Relaxed surfaces of WZr7N8 (Fm-3m)

Miller indices refer to the conventional cell with roughly a = 9.1 Å. A slab's termination, or an adsorbate's site, needn't be the most stable one. Unless it was free, the lattice is the bulk crystal's, which may come from another functional.

A (100) slab (24 N, 3 W and 21 Zr atoms), relaxed in r2SCAN with the first 16 atoms held:
48
Lattice="6.4335 0 0 0 6.4335 0 0 0 26.3767" pbc="T T F"
N 0 0 12.049
N 3.217 0 12.053
Zr 1.608 1.608 12.053
Zr 4.825 1.608 12.053
N 0 3.217 12.053
N 3.217 3.217 12.057
Zr 1.608 4.825 12.053
Zr 4.825 4.825 12.053
W 0 0 14.328
Zr 3.217 0 14.328
N 1.611 1.611 14.328
N 4.823 1.611 14.328
Zr 0 3.217 14.328
Zr 3.217 3.217 14.328
N 1.611 4.823 14.328
N 4.823 4.823 14.328
N 3.217 3.217 7.283
N 3.217 0 7.441
N 0 3.217 7.441
N 0 0 7.513
Zr 1.639 1.639 7.606
Zr 4.795 1.639 7.606
Zr 1.639 4.795 7.606
Zr 4.795 4.795 7.606
W 3.217 3.217 9.596
Zr 0 0 9.811
Zr 3.217 0 9.804
N 1.622 1.622 9.756
N 4.812 1.622 9.756
Zr 0 3.217 9.804
N 1.622 4.812 9.756
N 4.812 4.812 9.756
N 3.217 3.217 16.498
N 0 0 16.65
N 3.217 0 16.63
Zr 1.62 1.62 16.614
Zr 4.814 1.62 16.614
N 0 3.217 16.63
Zr 1.62 4.814 16.614
Zr 4.814 4.814 16.614
W 3.217 3.217 18.595
Zr 0 0 18.806
Zr 3.217 0 18.799
Zr 0 3.217 18.799
N 1.621 1.621 18.957
N 4.812 1.621 18.957
N 1.621 4.812 18.957
N 4.812 4.812 18.957
